Relaxed surfaces of Ba3ZnIr2O9 (P63/mmc)

Miller indices refer to the conventional cell with roughly a = 5.9 Å, c = 14.5 Å. A slab's termination, or an adsorbate's site, needn't be the most stable one. Unless it was free, the lattice is the bulk crystal's, which may come from another functional.

A (10-10) slab with Ba6Ir4O18 beyond the crystal's formula (Ba18Ir12O54Zn4, net moment 12.4 μB), relaxed in r2SCAN:
88
Lattice="5.7679 0 0 0 14.2185 0 0 0 30.7567" pbc="T T F"
O 2.884 10.664 8.029
Ba 0 10.664 8.057
O 1.491 8.326 8.753
O 4.277 8.326 8.753
O 1.491 13.002 8.753
O 4.277 13.002 8.753
Ir 2.884 9.274 9.489
Ir 2.884 12.054 9.489
O 0 1.181 9.723
Ba 2.884 1.21 9.664
O 0 5.929 9.723
Ba 2.884 5.9 9.664
O 1.566 10.664 10.258
O 4.202 10.664 10.258
O 1.386 3.555 10.407
O 4.382 3.555 10.407
O 2.884 8.291 11.141
O 2.884 13.036 11.141
Ir 0 2.302 11.19
Ir 0 4.807 11.19
Ba 0 8.265 11.228
Ba 0 13.063 11.228
O 1.42 1.22 12.016
O 4.348 1.22 12.016
O 1.42 5.89 12.016
O 4.348 5.89 12.016
O 0 3.555 12.799
Zn 2.884 0.029 12.93
Ba 2.884 3.555 12.912
Zn 2.884 7.08 12.93
O 0 10.664 12.943
Ba 2.884 10.664 12.852
O 1.387 8.293 13.71
O 4.381 8.293 13.71
O 1.387 13.035 13.71
O 4.381 13.035 13.71
Ba 0 1.214 14.541
Ba 0 5.896 14.541
Ir 0 9.395 14.514
Ir 0 11.933 14.514
O 2.884 1.182 14.643
O 2.884 5.927 14.643
O 1.358 10.664 15.296
O 4.41 10.664 15.296
O 1.526 3.555 15.461
O 4.242 3.555 15.461
O 0 8.291 16.114
O 0 13.036 16.114
Ir 2.884 2.286 16.243
Ir 2.884 4.823 16.243
Ba 2.884 8.323 16.216
Ba 2.884 13.005 16.216
O 1.497 1.183 17.046
O 4.271 1.183 17.046
O 1.497 5.926 17.046
O 4.271 5.926 17.046
O 2.884 3.555 17.813
Zn 0 7.138 17.827
Ba 0 10.664 17.845
Zn 0 14.189 17.827
Ba 0 3.555 17.905
O 2.884 10.664 17.957
O 1.464 8.329 18.741
O 4.304 8.329 18.741
O 1.464 12.999 18.741
O 4.304 12.999 18.741
Ba 2.884 1.155 19.528
Ba 2.884 5.954 19.528
O 0 1.182 19.615
O 0 5.927 19.615
Ir 2.884 9.411 19.567
Ir 2.884 11.916 19.567
O 1.498 10.664 20.35
O 4.27 10.664 20.35
O 1.318 3.555 20.498
O 4.45 3.555 20.498
O 2.884 8.29 21.033
O 2.884 13.038 21.033
Ba 0 8.319 21.093
Ba 0 13.009 21.093
Ir 0 2.164 21.268
Ir 0 4.945 21.268
O 1.393 1.216 22.004
O 4.375 1.216 22.004
O 1.393 5.893 22.004
O 4.375 5.893 22.004
O 0 3.555 22.728
Ba 2.884 3.555 22.699

A (10-10) slab with Ba6Ir4O18 beyond the crystal's formula (Ba36Ir24O108Zn10, net moment 21.7 μB), relaxed in r2SCAN:
178
Lattice="11.5359 0 0 0 14.2185 0 0 0 30.7654" pbc="T T F"
Ba 0.001 10.517 8
O 2.922 10.605 8.007
O 8.597 10.612 8.003
Ba 5.761 10.604 8.053
O 1.454 12.942 8.43
O 9.989 13.014 8.393
Zn 11.507 14.026 8.617
O 4.244 13.024 8.691
O 7.226 13.002 8.707
O 1.516 8.292 8.778
O 4.3 8.309 8.823
O 7.246 8.303 8.825
O 10.029 8.305 8.774
O 0.067 1.423 9.437
Ir 2.885 12.049 9.416
Ir 8.621 12.058 9.408
Ir 2.894 9.284 9.504
Ir 8.646 9.291 9.5
Ba 2.977 1.252 9.678
Ba 8.546 1.253 9.671
O 0 5.95 9.741
Ba 2.873 5.921 9.673
O 5.764 5.921 9.718
Ba 8.664 5.926 9.667
O 5.768 1.187 9.756
O 1.554 10.695 10.211
O 9.979 10.724 10.191
O 4.179 10.729 10.257
O 7.355 10.719 10.261
O 4.372 3.562 10.429
O 7.162 3.564 10.425
O 10.141 3.579 10.449
O 1.415 3.598 10.472
O 2.767 13.141 11.047
O 8.746 13.145 11.039
Ir 0.011 2.332 11.18
Ir 5.766 2.323 11.224
Ir 0 4.829 11.212
Ir 5.766 4.818 11.19
Ba 0.003 8.273 11.235
O 2.881 8.342 11.187
O 8.671 8.349 11.184
Ba 5.758 13.062 11.214
Ba 5.769 8.254 11.255
Ba 0.002 12.918 11.445
O 10.173 1.171 11.913
O 1.378 1.191 11.951
O 4.338 1.234 12.044
O 7.197 1.237 12.038
O 1.408 5.925 12.037
O 4.346 5.905 12.013
O 7.187 5.91 12.008
O 10.112 5.914 12.023
O 11.529 3.522 12.797
O 5.764 3.58 12.819
Zn 2.883 0.017 12.91
Zn 8.653 0.017 12.889
Ba 2.884 3.566 12.926
Ba 8.654 3.572 12.906
Zn 2.885 7.092 12.936
Zn 8.652 7.096 12.929
Ba 2.895 10.67 12.858
O 5.766 10.653 12.939
Ba 8.639 10.671 12.853
O 0 10.666 12.966
O 1.388 8.306 13.733
O 4.378 8.291 13.732
O 7.161 8.295 13.728
O 10.157 8.298 13.729
O 4.38 13.026 13.684
O 7.155 13.026 13.683
O 10.128 13.039 13.749
O 1.392 13.047 13.754
Ba 5.768 1.212 14.547
Ba 0.002 5.899 14.547
Ba 5.766 5.898 14.541
Ir 0 9.393 14.538
Ir 5.768 9.399 14.524
Ir 5.769 11.932 14.507
Ba 0.003 1.208 14.565
O 8.67 1.192 14.605
O 2.882 5.916 14.636
O 8.651 5.933 14.634
Ir 11.529 11.921 14.566
O 2.876 1.178 14.655
O 10.166 10.642 15.327
O 1.361 10.651 15.328
O 4.409 10.673 15.297
O 7.13 10.672 15.298
O 7.291 3.568 15.437
O 10.022 3.576 15.438
O 1.522 3.547 15.467
O 4.243 3.546 15.469
O 0.001 8.286 16.132
O 5.77 8.303 16.129
O 5.776 13.041 16.11
Ir 8.659 2.298 16.199
Ir 2.883 4.819 16.241
Ir 8.652 4.825 16.227
Ba 2.886 8.321 16.224
Ba 8.65 8.32 16.218
Ba 2.884 13.007 16.218
Ba 8.649 13.01 16.2
O 11.518 13.027 16.161
Ir 2.883 2.286 16.258
O 7.26 1.172 17.012
O 10.059 1.18 17.017
O 1.491 5.924 17.037
O 4.273 5.927 17.033
O 7.263 5.913 17.032
O 10.031 5.92 17.036
O 1.497 1.193 17.082
O 4.272 1.193 17.082
O 2.886 3.566 17.826
O 8.652 3.552 17.799
Zn 0 7.123 17.836
Zn 5.767 7.126 17.829
Ba 5.768 10.652 17.839
Ba 0.013 3.548 17.913
Ba 5.757 3.548 17.908
O 2.887 10.638 17.947
Ba 11.534 10.647 17.859
Zn -0.001 14.202 17.877
Zn 5.769 14.201 17.855
O 8.659 10.696 17.969
O 7.244 8.293 18.728
O 10.076 8.305 18.742
O 1.455 12.981 18.727
O 4.314 12.984 18.721
O 1.465 8.308 18.758
O 4.306 8.313 18.753
O 7.274 13.028 18.815
O 10.015 13.048 18.853
Ba 8.65 1.3 19.32
Ba 8.649 5.945 19.531
Ba 2.883 5.965 19.51
Ir 2.886 11.896 19.541
Ba 2.894 1.156 19.551
O 5.771 5.877 19.578
O 11.517 5.87 19.581
Ir 2.885 9.401 19.575
Ir 8.652 9.39 19.554
Ir 8.641 11.887 19.585
O 5.885 1.078 19.718
O 11.442 1.074 19.726
O 7.237 10.62 20.293
O 10.047 10.639 20.316
O 1.49 10.654 20.341
O 4.28 10.657 20.337
O 1.297 3.5 20.505
O 4.473 3.49 20.508
O 7.098 3.524 20.555
O 10.209 3.495 20.574
O 2.888 8.298 21.047
O 8.652 8.269 21.024
O 2.884 13.031 21.009
Ba 5.779 8.297 21.092
Ba 11.524 8.292 21.098
Ba 0.106 12.965 21.094
Ba 5.675 12.966 21.087
Ir 5.767 2.169 21.35
Ir 0.006 4.927 21.265
Ir 5.758 4.935 21.261
O 8.585 12.796 21.328
Ir 0.031 2.161 21.357
O 1.405 5.916 21.94
O 4.352 5.91 21.942
O 7.136 5.927 21.988
O 10.159 5.913 21.991
Zn 8.681 0.193 22.148
O 1.426 1.216 22.058
O 4.407 1.195 22.075
O 7.198 1.276 22.335
O 10.199 1.204 22.372
Ba 2.891 3.614 22.713
O 0.055 3.606 22.763
O 5.73 3.614 22.758
Ba 8.651 3.702 22.765

A (10-10) slab with Ba10Ir8O34 beyond the crystal's formula (Ba34Ir24O106Zn8, net moment 16.3 μB), relaxed in r2SCAN:
172
Lattice="11.5359 0 0 0 14.2185 0 0 0 30.7567" pbc="T T F"
Ba 11.474 10.459 8.016
O 8.761 10.636 8.094
O 2.741 10.697 8.093
O 2.776 13.454 8.182
O 10.031 8.278 8.814
O 10.223 12.9 8.795
O 7.462 13.144 8.823
O 7.325 8.21 8.87
O 4.135 8.265 8.873
O 1.416 8.373 8.874
Ir 2.824 12.157 9.397
Ir 8.643 9.272 9.528
Ir 2.844 9.353 9.541
Ir 8.744 12.036 9.498
Ba 2.865 1.424 9.648
Ba 8.666 5.915 9.628
Ba 2.843 5.978 9.649
Ba 8.692 1.198 9.663
O 5.75 5.896 9.691
O 11.528 5.908 9.721
O 0.042 1.15 9.784
O 5.684 1.141 9.754
O 10.022 10.616 10.312
O 7.425 10.705 10.316
O 1.588 10.807 10.308
O 4.032 10.784 10.294
O 7.131 3.527 10.378
O 10.157 3.537 10.421
O 1.382 3.569 10.429
O 4.376 3.562 10.401
O 2.893 13.29 10.923
Ba 5.763 8.346 11.125
Ba 5.811 12.932 11.107
Ir 0.001 2.307 11.232
Ir 5.757 2.294 11.193
Ir 5.76 4.81 11.163
Ir 11.533 4.813 11.198
O 8.645 8.313 11.218
O 2.841 8.379 11.219
O 8.758 13.035 11.17
Ba 11.502 8.273 11.264
Ba 11.533 13.032 11.276
O 7.179 1.219 11.996
O 1.41 5.909 12.02
O 4.35 5.901 11.989
O 7.181 5.881 11.973
O 10.113 5.896 12.008
O 10.118 1.241 12.06
O 1.413 1.271 12.099
O 4.34 1.293 12.083
O 5.784 3.573 12.785
O 11.525 3.583 12.82
Ba 8.672 10.659 12.846
Zn 8.649 0.011 12.911
Zn 2.899 0.053 12.922
Ba 2.885 3.587 12.936
Ba 8.643 3.558 12.896
Zn 2.885 7.104 12.916
Zn 8.634 7.093 12.903
O 5.757 10.632 12.919
Ba 2.873 10.659 12.872
O 0.011 10.649 12.978
O 4.377 13.013 13.619
O 7.146 13.011 13.645
O 4.373 8.284 13.736
O 7.14 8.279 13.733
O 1.419 13.02 13.688
O 10.175 13.046 13.737
O 1.382 8.28 13.771
O 10.15 8.291 13.77
Ba 5.763 1.206 14.531
Ba -0.001 5.901 14.545
Ba 5.763 5.907 14.515
Ir 5.761 9.39 14.511
Ir 0.022 11.938 14.533
Ir 5.759 11.934 14.469
Ba 0.003 1.219 14.565
O 8.612 1.156 14.638
O 2.892 5.903 14.625
O 8.645 5.908 14.591
Ir 0.006 9.396 14.556
O 2.898 1.152 14.707
O 1.371 10.667 15.321
O 4.409 10.676 15.28
O 7.112 10.675 15.277
O 10.196 10.682 15.326
O 9.992 3.537 15.431
O 7.281 3.551 15.436
O 1.54 3.543 15.48
O 4.243 3.543 15.476
O 5.76 8.315 16.132
O 0.04 13.062 16.119
O 5.754 13.067 16.05
Ir 8.63 2.28 16.224
Ir 2.891 4.828 16.246
Ir 8.646 4.823 16.2
O 0.007 8.311 16.165
Ba 2.888 8.311 16.242
Ba 8.653 8.318 16.211
Ba 2.889 13.013 16.226
Ba 8.649 13 16.192
Ir 2.893 2.285 16.287
O 10.013 1.173 17.019
O 1.512 5.94 17.024
O 4.279 5.935 17.021
O 7.27 5.939 16.986
O 10.037 5.927 16.987
O 1.506 1.207 17.112
O 4.275 1.206 17.138
O 7.233 1.199 17.068
O 2.895 3.587 17.838
O 8.641 3.569 17.778
Zn 5.767 7.114 17.841
Ba 5.767 10.631 17.82
Zn 0.003 14.208 17.846
Zn 5.753 14.166 17.835
Ba 5.779 3.559 17.885
Ba 11.515 3.56 17.911
Zn 0.018 7.125 17.853
O 8.663 10.635 17.937
Ba 0.009 10.66 17.861
O 2.868 10.645 17.972
O 7.242 8.309 18.737
O 10.075 8.322 18.749
O 4.312 12.925 18.674
O 7.239 12.947 18.657
O 10.069 12.978 18.697
O 1.471 8.338 18.784
O 4.302 8.318 18.768
O 1.472 13 18.761
Ba 8.655 1.186 19.481
O 5.811 5.84 19.538
O 0.006 5.905 19.539
Ba 8.685 5.946 19.493
Ir 8.651 11.912 19.525
O 11.429 1.184 19.587
Ba 2.84 1.287 19.65
Ba 2.889 5.872 19.632
Ir 2.892 9.409 19.594
Ir 8.655 9.405 19.559
Ir 2.895 11.925 19.564
O 5.759 0.928 19.833
O 7.27 10.65 20.327
O 10.03 10.681 20.336
O 7.064 3.411 20.449
O 1.227 3.514 20.441
O 10.165 3.602 20.445
O 1.521 10.691 20.379
O 4.276 10.656 20.356
O 4.62 3.435 20.463
O 8.66 8.311 21.036
O 2.968 13.077 21.003
O 8.61 13.069 20.973
Ba 5.809 8.241 21.108
O 2.902 8.322 21.066
Ba 11.522 8.304 21.129
Ba 5.787 12.795 21.108
Ba 11.496 13.021 21.094
Ir 0.009 4.946 21.229
Ir 5.808 4.865 21.216
Ir 11.444 2.182 21.259
Ir 5.828 2.061 21.36
O 1.19 1.075 21.934
O 7.236 5.846 21.883
O 10.156 5.94 21.943
O 1.327 6.008 21.887
O 4.517 5.953 21.883
O 9.965 1.319 21.962
O 5.876 0.764 22.575
O 5.911 3.521 22.664
O 11.427 3.583 22.663
Ba 8.713 3.759 22.74

A (10-10) slab with Ba10Ir8O36 beyond the crystal's formula (Ba34Ir24O108Zn8, net moment 26.6 μB), relaxed in r2SCAN:
174
Lattice="11.5359 0 0 0 14.2185 0 0 0 30.7567" pbc="T T F"
Ba 0 10.664 8.046
O 2.79 10.664 8.105
O 8.745 10.664 8.106
O 1.455 8.33 8.807
O 10.079 8.328 8.808
O 1.455 12.998 8.807
O 10.079 12.999 8.808
O 4.164 8.2 8.857
O 7.371 8.199 8.859
O 4.164 13.128 8.857
O 7.371 13.129 8.859
Ir 2.861 9.282 9.518
Ir 8.674 9.282 9.519
Ir 2.861 12.046 9.518
Ir 8.674 12.046 9.519
Ba 2.859 1.177 9.63
Ba 8.675 1.177 9.628
Ba 2.859 5.932 9.63
Ba 8.675 5.932 9.628
O 0.003 1.199 9.726
O 5.762 1.214 9.702
O 0.003 5.91 9.726
O 5.762 5.895 9.702
O 1.53 10.664 10.319
O 4.123 10.664 10.336
O 7.413 10.664 10.337
O 10.005 10.664 10.319
O 1.378 3.555 10.412
O 4.385 3.555 10.396
O 7.144 3.555 10.393
O 10.162 3.555 10.408
Ba 5.767 8.406 11.09
Ba 5.767 12.921 11.09
Ir 0.002 2.3 11.197
Ir 5.765 2.296 11.174
Ir 0.002 4.809 11.197
Ir 5.765 4.814 11.174
Ba 0.001 8.316 11.228
O 2.847 8.299 11.203
O 8.689 8.3 11.205
Ba 0.001 13.012 11.228
O 2.847 13.029 11.203
O 8.689 13.028 11.205
O 1.412 1.235 12.028
O 4.351 1.241 12.003
O 7.179 1.238 11.996
O 10.125 1.235 12.021
O 1.412 5.874 12.028
O 4.351 5.869 12.003
O 7.179 5.871 11.996
O 10.125 5.874 12.021
O 0.002 3.555 12.807
O 5.765 3.555 12.787
Ba 2.868 10.664 12.848
Ba 8.669 10.664 12.847
Zn 2.893 0.004 12.906
Zn 8.643 0.002 12.898
Ba 2.887 3.555 12.905
Ba 8.648 3.555 12.887
Zn 2.893 7.105 12.906
Zn 8.643 7.107 12.898
O 0.003 10.664 12.996
O 5.768 10.664 12.956
O 4.386 8.292 13.727
O 7.149 8.295 13.731
O 4.386 13.035 13.727
O 7.149 13.033 13.731
O 1.385 8.287 13.765
O 10.159 8.288 13.762
O 1.385 13.041 13.765
O 10.159 13.039 13.762
Ba 0.003 1.211 14.541
Ba 5.765 1.205 14.519
Ba 0.003 5.898 14.541
Ba 5.765 5.904 14.519
Ir 5.765 9.39 14.521
Ir 5.765 11.938 14.521
O 2.892 1.192 14.625
O 8.646 1.187 14.596
O 2.892 5.918 14.625
O 8.646 5.922 14.596
Ir 0.004 9.391 14.558
Ir 0.004 11.937 14.558
O 1.359 10.664 15.334
O 4.41 10.664 15.299
O 7.119 10.664 15.301
O 10.184 10.664 15.331
O 7.293 3.555 15.422
O 10.003 3.555 15.425
O 1.533 3.555 15.456
O 4.242 3.555 15.458
O 5.76 8.301 16.132
O 5.76 13.027 16.132
Ir 2.887 2.281 16.236
Ir 8.648 2.281 16.199
Ir 2.887 4.828 16.236
Ir 8.648 4.828 16.199
O 0.006 8.297 16.161
Ba 2.887 8.315 16.238
Ba 8.649 8.32 16.215
O 0.006 13.031 16.161
Ba 2.887 13.013 16.238
Ba 8.649 13.007 16.215
O 1.503 1.186 17.025
O 4.266 1.183 17.029
O 7.267 1.178 16.992
O 10.028 1.179 16.995
O 1.503 5.924 17.025
O 4.266 5.926 17.029
O 7.267 5.932 16.992
O 10.028 5.93 16.995
O 2.884 3.555 17.801
O 8.649 3.555 17.761
Ba 5.784 3.555 17.909
Ba 11.519 3.555 17.91
Zn 0.009 7.111 17.858
Zn 5.759 7.113 17.851
Ba 0.004 10.664 17.87
Ba 5.765 10.664 17.852
Zn 0.009 14.216 17.858
Zn 5.759 14.215 17.851
O 2.886 10.664 17.969
O 8.65 10.664 17.95
O 7.24 8.344 18.729
O 10.063 8.344 18.736
O 7.24 12.983 18.729
O 10.063 12.984 18.736
O 1.473 8.347 18.761
O 4.301 8.35 18.754
O 1.473 12.981 18.761
O 4.301 12.978 18.754
Ba 8.651 1.207 19.528
Ba 8.651 5.903 19.528
O 5.805 1.19 19.553
O 11.499 1.19 19.552
O 5.805 5.92 19.553
O 11.499 5.919 19.552
Ir 2.887 9.405 19.583
Ir 8.65 9.409 19.56
Ir 2.887 11.923 19.583
Ir 8.65 11.918 19.56
Ba 2.885 1.297 19.667
Ba 2.885 5.812 19.667
O 7.273 10.664 20.344
O 10.025 10.664 20.348
O 1.239 3.555 20.42
O 4.529 3.555 20.421
O 7.122 3.555 20.438
O 10.182 3.555 20.438
O 1.508 10.664 20.364
O 4.266 10.664 20.361
O 8.649 8.309 21.03
O 8.649 13.019 21.03
O 2.89 8.324 21.055
Ba 5.792 8.287 21.126
Ba 11.512 8.286 21.129
O 2.89 13.004 21.055
Ba 5.792 13.041 21.126
Ba 11.512 13.041 21.129
Ir 5.79 2.173 21.239
Ir 11.514 2.173 21.238
Ir 5.79 4.936 21.239
Ir 11.514 4.936 21.238
O 1.281 1.09 21.897
O 4.488 1.091 21.899
O 7.197 1.221 21.95
O 10.109 1.219 21.949
O 7.197 5.889 21.95
O 10.109 5.89 21.949
O 1.281 6.02 21.897
O 4.488 6.018 21.899
O 5.862 3.555 22.652
Ba 8.652 3.555 22.711
O 11.443 3.555 22.651
